Relaxed crystal structures

Li7Ge2AsO10 (C2/m), relaxed in r2SCAN:
{"group": "C2/m", "cell": {"a": 4.936, "b": 14.232, "c": 4.995, "beta": 108.31}, "sites": [["As", "2a", 0, 0, 0], ["Ge", "4g", 0, 0.2012, 0], ["Li", "4g", 0, 0.4059, 0], ["Li", "2d", 0, 0.5, 0.5], ["Li", "4h", 0, 0.0952, 0.5], ["Li", "4h", 0, 0.3036, 0.5], ["O", "4i", 0.7769, 0, 0.2195], ["O", "8j", 0.218, 0.0981, 0.2213], ["O", "8j", 0.2563, 0.2904, 0.2245]]}

Li4GeO3(O2) (Pmn21), relaxed in r2SCAN:
{"group": "Pmn2_1", "cell": {"a": 2.836, "b": 11.087, "c": 5.323}, "sites": [["Ge", "2a", 0, 0.1234, 0.32], ["Li", "2a", 0, 0.8734, 0.2805], ["Li", "2a", 0, 0.3248, 0.953], ["Li", "2a", 0, 0.6685, 0.987], ["Li", "2a", 0, 0.5025, 0.6333], ["O", "2a", 0, 0.9838, 0.9006], ["O", "2a", 0, 0.2148, 0.5929], ["O", "2a", 0, 0.8014, 0.6314], ["O", "2a", 0, 0.4337, 0.3109], ["O", "2a", 0, 0.5713, 0.3081]]}

Li4GeO3(O2) (Pm), relaxed in r2SCAN:
{"group": "Pm", "cell": {"a": 5.247, "b": 2.919, "c": 10.955, "beta": 88.21}, "sites": [["Ge", "1a", 0.345, 0, 0.103], ["Ge", "1b", 0.2055, 0.5, 0.8731], ["Li", "1b", 0.8275, 0.5, 0.1107], ["Li", "1a", 0.7273, 0, 0.8693], ["Li", "1a", 0.0751, 0, 0.3257], ["Li", "1b", 0.5707, 0.5, 0.3129], ["Li", "1a", 0.4097, 0, 0.4942], ["Li", "1b", 0.9094, 0.5, 0.4957], ["Li", "1a", 0.0539, 0, 0.6688], ["Li", "1b", 0.5738, 0.5, 0.667], ["O", "1a", 0.0756, 0, 0.9834], ["O", "1b", 0.4749, 0.5, 0.9917], ["O", "1a", 0.6275, 0, 0.1888], ["O", "1b", 0.1752, 0.5, 0.1853], ["O", "1b", 0.9211, 0.5, 0.7868], ["O", "1a", 0.3731, 0, 0.7894], ["O", "1a", 0.7406, 0, 0.4242], ["O", "1b", 0.2396, 0.5, 0.4215], ["O", "1a", 0.7368, 0, 0.5641], ["O", "1b", 0.2367, 0.5, 0.5614]]}

Li4GeO3(O2) (C2/m), relaxed in r2SCAN:
{"group": "C2/m", "cell": {"a": 5.078, "b": 8.781, "c": 21.868, "beta": 90.2}, "sites": [["Li", "2a", 0, 0, 0], ["Ge", "4g", 0, 0.3326, 0], ["O", "4i", 0.6335, 0, 0.0485], ["O", "8j", 0.1837, 0.1825, 0.0478], ["Li", "4i", 0.3304, 0, 0.1079], ["Li", "8j", 0.3312, 0.3389, 0.1083], ["O", "4i", 0.0285, 0, 0.1676], ["O", "8j", 0.4798, 0.183, 0.1687], ["Li", "4i", 0.6624, 0, 0.2168], ["Ge", "8j", 0.6633, 0.3329, 0.2163], ["O", "4i", 0.2965, 0, 0.2642], ["O", "8j", 0.8471, 0.1826, 0.2645], ["Li", "4i", -0.0059, 0, 0.3254], ["Li", "8j", -0.001, 0.3345, 0.3257], ["O", "4i", 0.6646, 0, 0.3766], ["O", "8j", 0.665, 0.3334, 0.378], ["Li", "4i", 0.3315, 0, 0.4124], ["Li", "8j", 0.3327, 0.333, 0.4124], ["O", "4i", 0.6658, 0, 0.4465], ["O", "8j", 0.666, 0.3333, 0.4479], ["Li", "2c", 0, 0, 0.5], ["Li", "4h", 0, 0.333, 0.5]]}

Li4GeO3(O2) (P21), relaxed in r2SCAN:
{"group": "P2_1", "cell": {"a": 5.682, "b": 4.663, "c": 7.839, "beta": 100.75}, "sites": [["Ge", "2a", 0.1749, 0.491, 0.9991], ["O", "2a", 0.1266, 0.8744, 0.9911], ["O", "2a", 0.3738, 0.4176, 0.1859], ["O", "2a", 0.2539, 0.394, 0.8057], ["Li", "2a", 0.417, 0.0014, 0.216], ["Li", "2a", 0.2896, 0.9878, 0.7694], ["O", "2a", 0.3049, 0.0283, 0.4334], ["O", "2a", 0.2193, 0.7971, 0.5397], ["Li", "2a", 0.6211, 0.9662, 0.5679], ["Li", "2a", 0.0258, 0.5043, 0.6069]]}
